Relaxed structures: amorphous Sn77Hf23 oxide

A learned potential made each cell by melting and quenching, and DFT then relaxed it at 0 K.

A cell of the glass, with its volume free (Hf8O68Sn26), relaxed in r2SCAN+rVV10:
102
Lattice="10.7732 0 0 0 10.7732 0 0 0 10.7732" pbc="T T T"
Hf 8.629 10.254 0.195
Sn 1.389 0.536 0.335
Hf 3.358 6.628 0.406
O 1.303 6.925 0.423
Sn 1.659 3.68 0.576
O 3.436 4.546 0.67
O 7.104 7.845 1.124
O 0.537 2.144 1.211
O 9.572 6.094 1.222
Sn 5.366 4.289 1.285
Sn 5.062 0.336 1.384
O 5.651 2.271 1.352
O 6.972 10.702 1.443
O 3.036 0.283 1.485
O 7.321 4.156 1.516
Hf 7.831 1.981 1.8
O 0.946 9.805 1.804
O 9.344 0.325 1.95
O 4.618 6.251 2.143
O 4.584 9.119 2.098
O 1.178 4.787 2.259
Sn 0.376 6.767 2.302
O 9.422 3.234 2.467
O 2.32 7.382 2.733
Sn 5.955 7.78 2.745
Sn 2.745 9.481 2.727
O 2.408 2.595 2.827
Sn 8.546 5.065 2.799
O 9.982 8.267 3.143
Hf 0.447 2.89 3.299
O 4.625 0.678 3.419
O 5.231 4.068 3.42
Sn 10.486 10.24 3.368
O 7.531 6.719 3.497
O 7.312 1.592 3.606
O 10.193 5.769 3.791
O 6.882 9.24 3.884
Sn 3.958 2.529 4.01
Sn 3.222 6.096 4.137
O 10.617 1.246 4.44
O 4.571 7.517 4.444
O 1.795 9.891 4.378
O 8.208 4.248 4.644
Sn 6.218 0.329 4.67
Sn 8.431 8.156 4.709
O 3.282 4.302 5.024
O 0.628 3.729 5.122
O 9.567 9.77 5.094
Sn 6.392 4.055 5.255
O 1.642 6.692 5.393
O 2.746 1.668 5.517
O 5.422 2.316 5.458
Sn 10.67 5.527 5.708
O 4.708 9.96 5.653
O 6.444 6.063 5.805
O 7.609 0.418 6.095
O 9.293 6.995 6.108
Hf 2.714 10.505 6.141
Sn 9.737 0.607 6.347
Hf 5.221 7.844 6.406
Sn 2.137 3.33 6.525
O 7.185 8.465 6.451
O 4.027 6.159 6.835
O 0.772 10.441 6.969
O 9.471 4.761 7.154
O 1.23 4.998 7.308
Sn 7.864 5.992 7.322
O 2.965 8.615 7.314
O 6.653 4.155 7.474
Sn 2.201 6.735 7.53
O 9.026 2.058 7.601
O 0.9 2.33 7.714
O 3.721 3.449 7.813
Hf 7.079 10.137 7.773
O 3.358 0.458 7.937
O 9.136 10.067 7.911
O 5.356 9.129 8.031
O 6.122 1.189 8.218
O 6.07 6.726 8.226
Sn 10.28 3.472 8.495
Sn 4.868 5.033 8.516
O 0.507 7.433 8.452
Hf 0.122 9.488 8.747
Sn 7.374 2.586 8.899
Sn 4.228 1.881 9.041
Sn 3.764 9.561 9.105
O 3.131 6.016 9.237
O 8.405 6.621 9.194
O 8.675 3.876 9.597
O 5.498 3.353 9.719
O 7.286 9.359 9.675
O 1.918 9.743 9.83
O 0.45 4.619 9.962
O 10.467 0.26 10.054
Sn 10.249 6.58 10.121
Sn 6.573 7.497 10.064
O 4.664 0.246 10.192
O 2.505 2.139 10.223
O 4.433 8.139 10.377
O 9.862 8.595 10.369
O 8.013 1.379 10.455
O 5.462 5.759 10.52

A cell of the glass, with its volume free (Hf8O68Sn26), relaxed in r2SCAN+rVV10:
102
Lattice="11.0074 0 0 0 11.0074 0 0 0 11.0074" pbc="T T T"
O 3.686 8.551 0.287
O 10.709 9.301 0.296
Hf 7.226 1.083 0.416
O 1.96 3.072 0.442
O 0.816 6.948 0.445
O 7.026 5.624 0.528
Sn 8.723 4.585 0.659
Hf 10.618 0.248 0.818
Sn 1.774 8.757 0.756
O 4.569 3.426 0.873
Sn 2.891 4.639 1.239
O 1.707 10.685 1.268
O 6.126 10.811 1.554
O 8.746 0.382 1.739
O 3.437 1.268 1.769
Sn 6.051 8.888 1.793
O 0.894 4.667 1.948
O 9.304 6.14 1.992
O 3.318 6.379 2.024
O 0.296 1.716 2.151
O 6.685 2.351 2.411
O 9.129 3.492 2.41
Sn 0.28 6.474 2.429
O 8.007 8.751 2.67
Sn 4.775 2.323 2.755
O 1.446 8.092 2.752
O 6.12 7.073 2.942
O 4.328 8.985 2.897
Hf 1.92 0.797 3.031
O 10.841 10.379 3.036
Sn 10.968 3.364 3.291
O 3.664 3.902 3.252
Sn 8.146 6.847 3.512
Sn 8.875 10.371 3.477
Sn 4.205 7.032 3.668
Sn 7.89 2.963 3.922
O 10.326 7.249 4.102
O 3.908 1.125 4.183
O 1.534 2.512 4.253
O 7.692 5.005 4.335
O 2.175 10.253 4.321
O 0.681 5.083 4.352
Sn 0.558 9.003 4.383
O 8.324 0.92 4.489
Sn 4.259 10.204 4.537
O 6.204 10.327 4.744
O 9.691 2.989 4.929
Sn 2.575 4.163 4.999
O 3.304 6.019 5.025
O 9.757 9.526 5.249
O 6.441 2.443 5.257
O 7.999 7.43 5.427
O 4.246 8.409 5.432
O 1.411 7.801 5.789
Sn 7.05 0.541 6.048
Sn 0.26 6.136 6.123
O 5.619 5.158 6.269
Sn 7.501 5.669 6.399
O 3.614 3.393 6.522
O 9.584 5.17 6.527
O 1.631 4.853 6.741
Sn 9.416 3.143 6.95
Hf 5.546 3.289 6.952
Sn 3.078 8.259 7.021
Hf 9.018 8.496 6.952
O 2.368 10.099 7.041
O 7.703 9.978 7.214
O 5.509 0.985 7.336
O 8.43 1.392 7.331
O 7.601 3.887 7.438
O 10.632 7.397 7.689
O 7.791 7.061 7.812
O 10.505 10.296 7.925
O 10.909 2.57 7.982
O 3.264 6.717 8.216
Hf 2.92 4.571 8.369
O 4.708 8.91 8.436
Sn 1.345 10.574 8.681
Sn 8.793 10.935 8.743
O 4.971 3.744 8.804
Sn 5.148 10.841 8.963
O 2.619 2.696 9.072
O 1.215 4.947 9.307
O 5.893 6.181 9.313
O 8.925 8.741 9.271
O 1.467 8.705 9.518
O 3.186 10.98 9.496
O 7.022 10.82 9.733
Hf 0.613 3.131 9.773
Sn 7.568 7.184 9.827
Sn 10.699 7.677 9.814
Sn 4.36 7.389 9.859
O 0.861 0.932 10.152
O 9.288 6.254 10.256
O 9.177 0.873 10.435
O 5.184 1.283 10.447
Sn 5.728 4.397 10.51
O 3.721 5.431 10.465
Hf 3.196 1.604 10.734
O 7.314 3.112 10.851
O 10.099 3.558 10.865
O 6.241 8.25 10.915

A cell of the glass, with its volume free (Hf8O68Sn26), relaxed in r2SCAN+rVV10:
102
Lattice="10.8365 0 0 0 10.8365 0 0 0 10.8365" pbc="T T T"
O 10.001 0.098 0.015
O 1.82 9.677 0
O 4.546 8.906 0.052
O 7.359 4.774 0.171
O 9.708 7.837 0.157
O 4.965 5.804 0.378
O 3.618 2.636 0.536
O 10.723 2.959 0.457
Sn 6.37 8.361 0.505
O 1.659 5.082 0.745
Hf 8.063 0.325 1.048
Sn 0.126 9.349 1.012
O 6.073 1.009 1.334
O 2.917 7.268 1.447
Sn 3.165 9.334 1.436
O 8.6 2.418 1.497
O 9.567 4.876 1.644
O 5.71 3.514 1.773
O 7.094 6.911 1.778
O 6.844 9.592 1.949
O 1.721 2.564 2.128
Sn 9.137 6.766 2.053
O 0.223 7.374 2.216
O 9.417 9.876 2.198
Hf 5.537 5.529 2.346
O 3.651 0.491 2.428
Sn 10.574 3.148 2.529
Sn 1.745 6.037 2.527
O 1.436 9.791 2.547
Hf 3.771 2.784 2.601
O 3.594 4.787 2.748
Sn 7.359 2.755 3.098
O 4.294 8.935 3.123
Hf 5.644 10.725 3.142
O 7.692 0.713 3.165
Sn 2.002 0.486 3.717
O 6.873 4.646 3.704
O 0.692 4.676 3.657
O 5.515 2.072 3.801
O 0.193 1.304 3.877
O 8.819 7.588 3.945
O 9.192 3.041 4.016
Sn 8.744 9.755 4.052
O 5.125 6.463 4.253
O 2.076 6.746 4.372
O 6.789 9.488 4.407
O 2.98 2.147 4.481
Sn 3.545 8.052 4.813
O 4.813 0.001 5.126
O 2.325 9.907 5.097
O 8.726 0.218 5.525
Sn 6.26 5.382 5.549
O 10.491 8.878 5.514
Sn 10.012 1.762 5.569
Sn 1.26 5.117 5.557
Sn 4.635 1.886 5.703
Hf 9.242 7.379 5.984
O 5.294 3.689 6.096
O 8.219 5.562 6.072
O 4.946 8.395 6.163
O 0.157 3.523 6.288
O 2.997 5.085 6.341
Hf 6.303 10.009 6.279
O 8.491 2.747 6.51
O 7.761 8.59 6.598
O 10.723 6.077 6.658
O 2.445 7.883 6.727
Sn 1.149 9.527 6.732
O 0.414 0.691 6.918
O 6.179 1.158 6.983
O 3.464 2.25 7.357
Sn 9.449 4.398 7.379
O 5.707 5.702 7.438
Sn 4.025 4.254 7.758
O 2.956 10.065 7.904
Sn 4.05 8.339 7.987
Sn 7.662 1.895 8.135
O 9.217 7.519 8.148
O 8.543 0.028 8.238
O 5.836 9.385 8.233
O 0.202 9.412 8.538
O 7.814 4.13 8.602
Sn 7.842 8.951 8.656
Sn 3.236 0.902 8.832
Sn 10.521 0.526 8.925
O 9.665 2.392 8.852
O 4.276 6.685 9.016
O 5.291 3.681 9.246
O 2.66 4.392 9.333
O 10.138 5.064 9.285
Sn 10.652 7.03 9.375
Hf 6.303 5.493 9.487
O 1.708 7.214 9.477
O 1.516 1.536 9.555
O 4.93 0.831 9.674
O 7.018 7.361 9.702
O 7.467 1.978 10.162
Hf 8.927 3.678 10.539
Sn 3.042 6.168 10.506
O 7.58 9.748 10.462
Sn 5.539 2.361 10.795
Sn 1.774 3.178 10.806
